Relaxed surfaces of SrCe2Se4 (I-42d)

Miller indices refer to the conventional cell with roughly a = 9.1 Å, c = 9.1 Å. A slab's termination, or an adsorbate's site, needn't be the most stable one. Unless it was free, the lattice is the bulk crystal's, which may come from another functional.

A (211) slab (24 Ce, 48 Se and 12 Sr atoms), relaxed in r2SCAN with the first 36 atoms held:
84
Lattice="15.0674 0 0 -6.8625 13.4702 0 0 0 26.5471" pbc="T T F"
Se 0.167 0.133 11.264
Se 0.722 4.53 11.316
Se 4.27 6.868 11.264
Se 4.824 11.265 11.316
Se 3.596 1.221 11.51
Se 11.13 1.206 11.516
Se 0.166 7.941 11.516
Se 7.698 7.956 11.51
Ce 13.665 2.39 12.578
Ce 3.379 4.055 12.608
Ce 2.7 9.125 12.578
Ce 7.482 10.79 12.608
Ce 6.13 0.821 13.05
Ce 10.232 7.556 13.05
Sr 9.547 3.362 13.058
Se 6.328 4.057 13.111
Sr -1.418 10.097 13.058
Se -4.637 10.792 13.111
Se 12.357 5.075 13.181
Se 1.392 11.81 13.181
Sr 2.013 0.275 13.988
Ce -0.054 6.183 13.995
Sr 6.116 7.01 13.988
Ce 4.049 12.919 13.995
Se 0.839 3.097 14.429
Se 2.896 6.46 14.415
Se 4.942 9.832 14.429
Se 6.999 13.195 14.415
Se 8.372 1.254 14.984
Se 8.927 5.651 15.037
Se -2.593 7.989 14.984
Se -2.038 12.386 15.037
Se 4.268 2.326 15.236
Se 11.801 2.342 15.231
Se 0.836 9.077 15.231
Se 8.37 9.061 15.236
Se -0.365 6.734 7.83
Se 3.737 13.469 7.83
Se 2.74 0.021 7.871
Se 6.843 6.756 7.871
Ce 5.029 1.223 9.01
Ce 9.132 7.958 9.01
Ce 10.372 2.553 9.053
Se 13.289 2.734 9.142
Se 3.958 3.987 9.122
Ce -0.593 9.288 9.053
Se 2.324 9.469 9.142
Se 8.06 10.722 9.122
Sr 1.284 2.276 9.32
Sr 5.387 9.011 9.32
Ce 2.012 6.434 9.443
Ce 6.115 13.169 9.443
Se 7.622 2.039 10.2
Se 9.816 5.271 10.236
Sr -2.029 5.734 10.22
Se -3.343 8.774 10.2
Se -1.149 12.006 10.236
Sr 2.073 12.469 10.22
Ce 6.61 5.094 10.265
Ce -4.355 11.829 10.265
Ce 6.935 3.454 16.368
Ce 11.477 5.258 16.4
Ce -4.03 10.189 16.368
Ce 0.512 11.993 16.4
Se -0.692 5.14 16.845
Se 3.41 11.875 16.845
Se 5.512 5.977 16.868
Se -5.453 12.712 16.868
Ce -0.342 1.969 17.01
Ce 3.76 8.704 17.01
Sr 2.548 4.901 17.145
Sr 6.651 11.637 17.145
Ce 3.988 0.482 17.635
Ce 8.091 7.217 17.635
Sr 10.189 1.359 17.829
Sr -0.775 8.095 17.829
Se 6.821 1.022 18.099
Se 9.205 4.283 18.132
Se 10.923 7.757 18.099
Se -1.76 11.018 18.132
Se 2.067 2.373 18.588
Se 6.17 9.108 18.588
Se 12.983 0.745 18.72
Se 2.018 7.481 18.72

A (100) slab (24 Ce, 48 Se and 12 Sr atoms), relaxed in r2SCAN:
84
Lattice="9.0783 0 0 0 18.2401 0 0 0 29.2603" pbc="T T F"
Sr 6.877 0.428 7.98
Sr 6.877 9.548 7.98
Se 4.004 1.151 8.396
Se 7.646 3.203 8.375
Se 4.004 10.271 8.396
Se 7.646 12.323 8.375
Se 0.479 8.568 9.22
Se 0.479 17.688 9.22
Ce 1.322 2.331 9.25
Ce 1.322 11.451 9.25
Se 1.784 5.217 9.448
Se 1.784 14.337 9.448
Ce 8.029 5.663 10.114
Ce 3.33 7.854 10.075
Ce 8.029 14.783 10.114
Ce 3.33 16.974 10.075
Se 5.121 5.247 10.732
Se 6.272 8.413 10.693
Se 5.121 14.367 10.732
Se 6.272 17.533 10.693
Ce 5.645 2.333 11.094
Ce 5.645 11.453 11.094
Se 2.825 1.585 11.716
Se 8.548 2.927 11.711
Se 2.825 10.705 11.716
Se 8.548 12.047 11.711
Sr 9.038 9.085 12.336
Sr 9.038 18.206 12.336
Sr 2.312 4.567 12.408
Sr 2.312 13.687 12.408
Se 8.563 6.116 13.024
Se 2.801 7.536 13.013
Se 8.563 15.236 13.024
Se 2.801 16.656 13.013
Ce 5.684 6.803 13.433
Ce 5.684 15.923 13.433
Se 6.274 0.63 13.923
Se 5.079 3.853 13.921
Se 6.274 9.75 13.923
Se 5.079 12.973 13.921
Ce 3.404 1.123 14.63
Ce 7.944 3.349 14.63
Ce 3.404 10.243 14.63
Ce 7.944 12.469 14.63
Se 0.535 0.629 15.337
Se 1.729 3.853 15.337
Se 0.535 9.749 15.337
Se 1.729 12.973 15.337
Ce 1.122 6.802 15.826
Ce 1.122 15.922 15.826
Se 7.323 6.117 16.235
Se 4.006 7.537 16.246
Se 7.323 15.237 16.235
Se 4.006 16.657 16.246
Sr 4.496 4.568 16.851
Sr 6.849 9.086 16.925
Sr 4.496 13.688 16.851
Sr 6.849 18.206 16.925
Se 3.984 1.586 17.544
Se 7.34 2.927 17.548
Se 3.984 10.706 17.544
Se 7.34 12.047 17.548
Ce 1.164 2.332 18.168
Ce 1.164 11.453 18.168
Se 1.686 5.246 18.526
Se 1.686 14.366 18.526
Se 0.537 8.411 18.567
Se 0.537 17.531 18.567
Ce 7.858 5.662 19.146
Ce 7.858 14.782 19.146
Ce 3.479 7.854 19.184
Ce 3.479 16.974 19.184
Se 5.025 5.216 19.811
Se 5.025 14.336 19.811
Ce 5.487 2.332 20.01
Se 6.33 8.567 20.039
Ce 5.487 11.452 20.01
Se 6.33 17.687 20.039
Se 2.804 1.15 20.864
Se 8.241 3.203 20.885
Se 2.804 10.27 20.864
Se 8.241 12.323 20.885
Sr 9.01 0.428 21.281
Sr 9.01 9.548 21.281

A (211) slab (24 Ce, 48 Se and 12 Sr atoms), relaxed in r2SCAN with the first 36 atoms held:
84
Lattice="15.0674 0 0 -6.8625 13.4702 0 0 0 26.7414" pbc="T T F"
Se 8.372 1.254 11.458
Se 8.927 5.651 11.51
Se -2.593 7.989 11.458
Se -2.038 12.386 11.51
Se 4.268 2.326 11.71
Se 11.801 2.342 11.705
Se 0.836 9.077 11.705
Se 8.37 9.061 11.71
Ce 6.802 3.511 12.773
Ce 11.584 5.176 12.802
Ce -4.162 10.246 12.773
Ce 0.619 11.911 12.802
Ce -0.733 1.942 13.244
Ce 3.37 8.677 13.244
Sr 2.684 4.483 13.252
Se -0.534 5.178 13.305
Sr 6.787 11.218 13.252
Se 3.568 11.913 13.305
Se 5.494 6.196 13.375
Se -5.471 12.931 13.375
Ce 4.048 0.569 14.19
Sr 10.218 1.396 14.182
Ce 8.151 7.304 14.19
Sr -0.747 8.131 14.182
Se 6.999 0.846 14.61
Se 9.044 4.218 14.624
Se 11.101 7.581 14.61
Se -1.921 10.953 14.624
Se 13.029 0.037 15.231
Se 1.509 2.375 15.179
Se 2.064 6.772 15.231
Se 5.612 9.11 15.179
Se 12.473 3.447 15.431
Se 4.938 3.462 15.425
Se 1.508 10.182 15.431
Se 9.04 10.197 15.425
Se 4.589 10.981 7.876
Se 3.737 1.136 8.046
Se 10.96 1.319 8.033
Se 7.768 7.788 8.062
Se 0.164 7.952 8.097
Ce 2.555 9.241 9.136
Ce 7.16 10.387 9.129
Ce 13.239 2.403 9.225
Ce 3.484 3.682 9.257
Se 6.404 3.837 9.379
Se 12.204 5.157 9.402
Se -4.618 10.586 9.364
Se 1.117 11.863 9.443
Sr 9.486 3.438 9.519
Sr -1.468 10.118 9.485
Ce 6.12 0.817 9.65
Ce 10.135 7.675 9.641
Ce 3.921 12.817 10.17
Sr 2.027 0.048 10.354
Ce -0.178 6.334 10.432
Se 2.969 6.374 10.441
Sr 6.171 6.799 10.446
Se 0.775 3.152 10.469
Se 7.034 13.139 10.473
Se 4.946 9.66 10.99
Ce 0.008 4.643 16.477
Ce 4.175 11.31 16.516
Ce 4.602 6.442 16.576
Ce -6.338 13.061 16.556
Ce 7.865 3.125 16.927
Sr -0.108 12.321 16.913
Se 9.505 0.348 17.103
Se 7.481 6.184 17.091
Se -1.386 7.116 17.097
Se -3.347 13.099 17.136
Ce -3.14 9.794 17.237
Sr 10.727 6.034 17.353
Ce 12.172 1.574 17.795
Sr 2.953 2.552 17.866
Ce 1.226 8.334 17.861
Sr 7.398 9.213 17.997
Se -0.083 2.17 18.276
Se 2.334 5.418 18.346
Se 4.065 8.898 18.311
Se 6.455 12.151 18.319
Se 10.076 3.462 18.692
Se -0.699 10.236 18.851
Se 10.162 8.569 18.952

A (321) slab (40 Ce, 80 Se and 20 Sr atoms), relaxed in r2SCAN with the first 62 atoms held:
140
Lattice="15.7723 0 0 2.7088 19.6478 0 0 0 29.1832" pbc="T T F"
Se 1.632 5.548 12.041
Se 9.518 5.548 12.041
Se 2.972 15.364 12.044
Se 10.858 15.364 12.044
Sr 7.934 16.869 12.209
Sr 15.82 16.869 12.209
Se 3.13 11.14 12.501
Se 7.072 11.136 12.486
Se 11.016 11.14 12.501
Se 14.958 11.136 12.486
Ce 5.301 13.548 12.524
Ce 13.187 13.548 12.524
Ce 3.986 18.438 12.504
Ce 11.872 18.438 12.504
Se 4.255 7.719 12.663
Se 12.141 7.719 12.663
Ce 2.608 2.832 12.833
Ce 10.494 2.832 12.833
Se 4.144 0.265 12.85
Se 12.03 0.265 12.85
Ce 6.585 5.997 13.413
Ce 14.471 5.997 13.413
Se 8.235 14.046 13.878
Se 16.121 14.046 13.878
Sr 6.556 1.785 14.037
Sr 14.442 1.785 14.037
Se 5.522 16.412 14.083
Se 13.408 16.412 14.083
Se 8.198 8.351 14.481
Se 16.084 8.351 14.481
Se 9.566 18.183 14.478
Se 17.452 18.183 14.478
Sr 5.273 9.856 14.646
Sr 13.159 9.856 14.646
Se 4.411 4.123 14.923
Se 8.355 4.128 14.938
Se 12.297 4.123 14.923
Se 16.241 4.128 14.938
Ce 9.212 11.425 14.94
Ce 17.098 11.425 14.94
Ce 2.64 6.536 14.96
Ce 10.526 6.536 14.96
Se 1.594 0.706 15.1
Se 9.48 0.706 15.1
Se 4.192 12.9 15.287
Se 12.078 12.9 15.287
Ce 2.656 15.467 15.27
Ce 10.542 15.467 15.27
Ce 6.633 18.632 15.85
Ce 14.519 18.632 15.85
Se 5.574 7.033 16.315
Se 13.46 7.033 16.315
Se 2.861 9.4 16.52
Se 10.747 9.4 16.52
Sr 6.604 14.421 16.473
Sr 14.49 14.421 16.473
Se 5.537 1.339 16.918
Se 13.423 1.339 16.918
Se 6.905 11.171 16.915
Se 14.791 11.171 16.915
Sr 2.612 2.844 17.083
Sr 10.499 2.844 17.083
Se 6.78 2.149 7.948
Se 14.666 2.149 7.948
Ce 1.108 0.634 8.907
Ce 8.994 0.634 8.907
Se 2.923 8.328 9.096
Se 10.809 8.328 9.096
Sr 4.314 15.746 9.343
Sr 12.2 15.746 9.343
Se 2.881 2.97 9.451
Se 10.768 2.97 9.451
Se 3.879 12.674 9.553
Se 11.765 12.674 9.553
Sr 7.894 4.342 9.748
Sr 15.78 4.342 9.748
Se 5.844 18.386 9.821
Se 13.73 18.386 9.821
Se 9.903 18.197 9.948
Se 17.789 18.197 9.948
Ce 5.248 0.996 10.116
Ce 13.134 0.996 10.116
Ce 3.987 5.906 10.235
Ce 11.873 5.906 10.235
Se 6.639 7.255 10.184
Se 14.525 7.255 10.184
Se 6.993 14.637 10.307
Se 14.879 14.637 10.307
Ce 4.849 9.896 10.473
Ce 12.735 9.896 10.473
Ce 9.259 13.079 11.145
Ce 17.146 13.079 11.145
Se 0.303 1.489 11.553
Se 8.189 1.489 11.553
Sr 9.061 8.654 11.57
Sr 16.948 8.654 11.57
Se 5.515 3.773 11.651
Se 13.402 3.773 11.651
Ce 6.615 4.353 17.343
Ce 14.501 4.353 17.343
Se 8.474 16.711 17.292
Se 16.36 16.711 17.292
Se 4.507 16.758 17.349
Se 12.393 16.758 17.349
Se 9.541 13.286 17.554
Se 17.427 13.286 17.554
Ce 2.815 19.22 17.616
Ce 10.701 19.22 17.616
Se 1.384 5.992 17.765
Se 9.27 5.992 17.765
Ce 7.936 8.601 17.775
Ce 15.822 8.601 17.775
Ce 4.017 11.445 18.299
Ce 11.903 11.445 18.299
Se 5.75 19.533 18.881
Se 13.636 19.533 18.881
Se 8.076 2.315 18.98
Se 15.962 2.315 18.98
Sr 3.835 7.402 19.004
Sr 11.721 7.402 19.004
Se 4.536 4.234 19.365
Se 12.422 4.234 19.365
Se 5.345 13.884 19.365
Se 13.231 13.884 19.365
Sr 2.689 15.481 19.475
Sr 10.575 15.481 19.475
Ce 6.892 16.795 19.696
Ce 14.778 16.795 19.696
Ce 5.394 1.469 19.804
Ce 13.281 1.469 19.804
Se 5.875 9.578 19.781
Se 13.761 9.578 19.781
Se 1.866 9.98 19.837
Se 9.752 9.98 19.837
Ce 7.774 12.144 19.75
Ce 15.66 12.144 19.75
Se 9.338 18.481 20.245
Se 17.224 18.481 20.245
Se 8.312 14.678 21.147
Se 16.198 14.678 21.147

A (112) slab (16 Ce, 32 Se and 8 Sr atoms, net moment 0.1 μB), relaxed in r2SCAN with the first 22 atoms held:
56
Lattice="7.8863 0 0 0.0001 12.8977 0 0 0 30.1073" pbc="T T F"
Sr 3.991 3.225 12.549
Sr 0.048 6.449 12.549
Se 5.622 0.65 13.047
Se 1.68 9.023 13.046
Ce 6.634 10.467 13.02
Ce 2.689 12.105 13.021
Ce 0.044 2.431 13.933
Ce 3.987 7.242 13.935
Se 1.847 4.829 14.467
Se 5.791 4.845 14.466
Se 4.304 10.323 14.893
Se 0.36 12.248 14.894
Se 2.91 1.621 15.215
Se 6.854 8.053 15.214
Sr 5.322 0 16.261
Sr 1.379 9.673 16.261
Ce 4.021 4.018 16.732
Ce 0.076 5.656 16.733
Se 6.954 2.575 16.758
Se 3.01 7.099 16.758
Ce 1.374 0.793 17.646
Ce 5.318 8.88 17.645
Se 0.123 1.919 7.895
Se 4.067 7.754 7.894
Sr 2.416 0.261 8.893
Sr 6.36 9.411 8.893
Se 4.146 2.825 9.098
Se 0.204 6.847 9.098
Ce 1.371 4.008 9.443
Ce 5.315 5.665 9.442
Ce 6.528 0.986 10.212
Ce 2.588 8.684 10.213
Se 0.466 11.186 10.329
Se 4.409 11.385 10.328
Se 6.904 3.849 11.242
Se 2.96 5.824 11.242
Se 1.565 1.574 11.506
Se 5.507 8.099 11.506
Se 3.232 11.312 18.096
Se 7.175 11.259 18.096
Se 1.672 3.856 18.505
Se 5.614 5.817 18.505
Se 4.235 1.651 18.903
Se 0.291 8.022 18.903
Sr 6.652 3.306 20.001
Sr 2.709 6.368 20.001
Se 0.294 0.701 20.488
Se 4.238 8.972 20.487
Ce 1.614 10.767 20.554
Ce 5.557 11.805 20.553
Ce 2.645 2.586 21.227
Ce 6.588 7.088 21.227
Se 4.563 4.683 21.792
Se 0.62 4.991 21.792
Se 7.305 9.9 22.109
Se 3.361 12.671 22.109

A (110) slab (16 Ce, 32 Se and 8 Sr atoms), relaxed in r2SCAN with the first 18 atoms held:
56
Lattice="7.8863 0 0 2.5643 14.8476 0 0 0 28.4777" pbc="T T F"
Se 3.082 5.507 12.635
Se 7.024 5.506 12.618
Se 4.363 12.93 12.618
Se 8.307 12.931 12.635
Ce 5.253 3.24 13.446
Ce 2.592 10.664 13.446
Se 2.925 1.367 13.589
Se 8.15 8.791 13.589
Sr 0 0 14.239
Sr 5.225 7.424 14.239
Se 8.187 3.214 14.888
Se 5.526 10.638 14.888
Ce 1.277 6.038 15.032
Ce 6.503 13.462 15.032
Se 4.144 4.759 15.843
Se 9.37 12.183 15.843
Se 5.474 1.046 15.859
Se 2.814 8.47 15.859
Sr 7.626 11.362 8.07
Se 8.41 14.243 8.343
Se 3.128 6.933 8.444
Ce 6.666 2.173 8.928
Ce 3.967 9.524 9.021
Se 7.785 4.741 9.297
Se 6.69 8.642 9.264
Se 5.137 12.205 9.277
Se 1.432 1.118 9.363
Se 4.252 3.161 10.335
Ce 5.184 5.971 10.262
Se 9.452 10.684 10.292
Ce 2.582 13.569 10.346
Sr 9.045 7.322 10.808
Sr 6.445 14.838 10.831
Ce 1.361 3.261 11.644
Se 6.857 1.345 11.755
Se 4.189 8.778 11.783
Ce 6.527 10.667 11.883
Ce 2.619 2.31 16.602
Se 6.858 6.885 16.733
Se 4.173 14.343 16.697
Ce 7.836 9.799 16.799
Sr 3.85 11.033 17.636
Sr 6.567 3.622 17.67
Se 6.826 12.474 18.08
Ce 3.908 7.032 18.171
Ce 9.201 14.306 18.185
Se 1.581 5.103 18.267
Se 5.752 9.179 19.095
Se 4.569 1.505 19.218
Se 0.694 1.751 19.215
Se 1.8 8.971 19.162
Ce 5.053 14.287 19.476
Ce 7.604 7.101 19.554
Se 2.808 12.712 20.026
Se 5.353 5.3 20.143
Sr 2.911 3.561 20.416

A (312) slab (24 Ce, 48 Se and 12 Sr atoms, net moment 0.2 μB), relaxed in r2SCAN with the first 43 atoms held:
84
Lattice="7.8863 0 0 2.5645 19.6671 0 0 0 31.6382" pbc="T T F"
Ce 7.882 4.779 12.15
Se 2.862 3.279 12.379
Se 4.144 13.103 12.366
Se 8.187 11.311 12.658
Ce 3.924 16.342 12.75
Se 2.925 9.065 12.889
Ce 1.326 0.901 13.349
Se 9.481 14.834 13.869
Ce 7.866 17.415 13.987
Se 6.905 2.74 14.111
Se 1.799 5.948 14.31
Se 5.743 5.959 14.322
Sr 7.886 8.458 14.276
Sr 6.556 13.375 14.276
Ce 2.609 11.81 14.584
Se 4.193 0.467 14.8
Se 5.474 10.31 14.813
Se 2.913 18.342 15.093
Ce 3.973 3.706 15.184
Se 5.537 16.096 15.323
Ce 3.938 7.932 15.783
Se 1.643 2.198 16.304
Ce 7.914 4.78 16.421
Se 1.632 9.771 16.545
Sr 6.604 0.739 16.71
Se 4.411 12.979 16.745
Sr 2.613 15.49 16.71
Se 8.355 12.99 16.756
Ce 5.221 18.841 17.019
Se 6.805 7.499 17.235
Se 8.087 17.342 17.248
Se 2.962 5.706 17.527
Ce 6.585 10.738 17.618
Se 5.586 3.46 17.757
Ce 6.551 14.963 18.217
Se 4.256 9.23 18.738
Ce 2.641 11.811 18.856
Se 4.244 16.803 18.98
Sr 2.661 2.854 19.145
Sr 1.331 7.77 19.145
Se 4.46 0.343 19.179
Se 0.517 0.355 19.19
Ce 5.27 6.205 19.453
Se 5.864 16.594 8.004
Se 4.142 0.692 8.973
Sr 5.086 13.989 9.301
Se 7.162 11.629 9.421
Sr 4.058 18.793 9.358
Ce 2.933 3.344 9.505
Se 3.13 11.263 9.536
Se 1.701 6.113 9.949
Se 2.546 15.824 9.867
Ce 7.67 17.47 9.851
Se 5.563 4.303 10.277
Ce 9.042 9.312 10.401
Se 0.512 1.949 10.473
Ce 9.199 13.369 10.882
Se 6.687 7.947 11.434
Ce 5.302 10.531 11.505
Sr 5.454 1.488 11.629
Se 6.831 15.29 11.65
Sr 4.004 6.335 11.858
Se 9.696 18.571 11.899
Se 5.711 18.555 11.974
Se 8.126 4.779 19.59
Se 9.426 14.567 19.642
Se 5.559 12.757 19.992
Ce 9.112 17.567 20.032
Se 8.16 10.506 20.116
Ce 6.597 2.402 20.444
Ce 4.887 18.864 21.176
Se 4.363 4.102 21.378
Se 6.784 16.267 21.446
Sr 5.22 9.949 21.63
Sr 3.978 14.881 21.563
Se 3.155 7.589 21.832
Ce 7.885 13.216 21.764
Se 7.227 7.355 21.886
Ce 1.578 5.111 22.149
Se 1.098 2.224 22.195
Se 2.74 11.969 22.172
Se 2.77 17.527 22.481
Ce 8.98 9.54 22.731
Se 6.978 11.338 23.726

A (301) slab (32 Ce, 64 Se and 16 Sr atoms), relaxed in r2SCAN with the first 56 atoms held:
112
Lattice="15.0674 0 0 -5.5203 17.3847 0 0 0 28.9455" pbc="T T F"
Sr 0.671 0.213 12.026
Ce 10.242 5.644 12.044
Sr -2.089 8.906 12.026
Ce 7.482 14.336 12.044
Se 4.152 6.811 12.125
Se 1.392 15.503 12.125
Se 2.926 2.601 12.276
Se 10.458 2.613 12.265
Se 0.166 11.294 12.276
Se 7.698 11.305 12.265
Ce 6.809 8.162 12.386
Ce 4.049 16.854 12.386
Se 7.03 1.524 12.507
Se 13.191 5.861 12.497
Se 4.27 10.217 12.507
Se 10.431 14.553 12.497
Se 9.759 8.591 12.648
Se 6.999 17.284 12.648
Ce 5.46 4.127 12.729
Sr 1.342 5.211 12.747
Ce 2.7 12.819 12.729
Sr -1.418 13.903 12.747
Se 0.722 8.126 13.555
Se -2.038 16.818 13.555
Ce 12.993 2.911 13.827
Ce 10.232 11.603 13.827
Se 7.702 5.558 14.1
Se 4.942 14.25 14.1
Sr 8.876 2.819 14.909
Ce 3.379 8.249 14.926
Sr 6.116 11.511 14.909
Ce 0.619 16.942 14.926
Se 0.05 0.724 15.008
Se -2.711 9.416 15.008
Se 3.596 5.218 15.147
Se 0.836 13.911 15.147
Se 11.13 5.207 15.159
Se 8.37 13.899 15.159
Ce 2.706 2.075 15.269
Ce -0.054 10.767 15.269
Se 0.167 4.13 15.39
Se 6.328 8.466 15.38
Se -2.593 12.822 15.39
Se 3.568 17.159 15.38
Se 5.657 2.504 15.53
Se 2.896 11.197 15.53
Ce -1.402 6.732 15.612
Sr 9.547 7.816 15.629
Ce -4.162 15.424 15.612
Sr 6.787 16.508 15.629
Se 11.687 2.039 16.438
Se 8.927 10.731 16.438
Ce 6.13 5.516 16.71
Ce 3.37 14.208 16.71
Se 0.839 8.163 16.982
Se -1.921 16.856 16.982
Se -0.756 3.05 7.931
Se -3.516 11.742 7.931
Se 11.071 4.647 9.342
Sr 5.007 6.117 9.281
Se 8.311 13.339 9.342
Sr 2.247 14.809 9.281
Se 9.669 0.246 9.355
Ce 1.84 2.845 9.37
Se 4.991 2.929 9.386
Se -0.681 8.579 9.412
Se 6.909 8.938 9.355
Ce -0.92 11.537 9.37
Se 2.231 11.621 9.386
Se -3.442 17.272 9.412
Ce -1.155 5.476 9.516
Ce -3.915 14.168 9.516
Se 1.822 5.835 9.585
Se -0.938 14.528 9.585
Ce 12.108 1.944 9.816
Ce 9.348 10.636 9.816
Sr 8.144 2.792 9.896
Sr 5.383 11.484 9.896
Se 7.509 5.568 10.752
Se 4.748 14.261 10.752
Ce 4.682 0.287 10.987
Ce 1.922 8.979 10.987
Se -0.504 2.948 11.297
Se -3.264 11.64 11.297
Ce 14.2 2.315 17.864
Ce 11.44 11.008 17.864
Se 8.166 3.108 18.033
Se 11.659 7.956 18.046
Se 5.406 11.801 18.033
Se 8.898 16.649 18.046
Se 4.482 7.529 18.094
Se 1.722 16.222 18.094
Ce 10.811 4.757 18.22
Se 8.335 6.703 18.231
Ce 8.051 13.449 18.22
Se 5.575 15.395 18.231
Ce 9.842 0.68 18.334
Sr 1.972 5.621 18.302
Ce 7.082 9.372 18.334
Sr -0.788 14.313 18.302
Se 2.161 2.444 18.428
Se -0.599 11.136 18.428
Se -1.206 5.283 18.466
Se -3.966 13.976 18.466
Sr 5.462 1.227 18.688
Sr 2.702 9.919 18.688
Ce -0.83 8.176 19.373
Ce -3.59 16.869 19.373
Se 11.759 2.425 19.767
Se 8.999 11.117 19.767
Se 1.571 7.801 20.622
Se -1.189 16.493 20.622
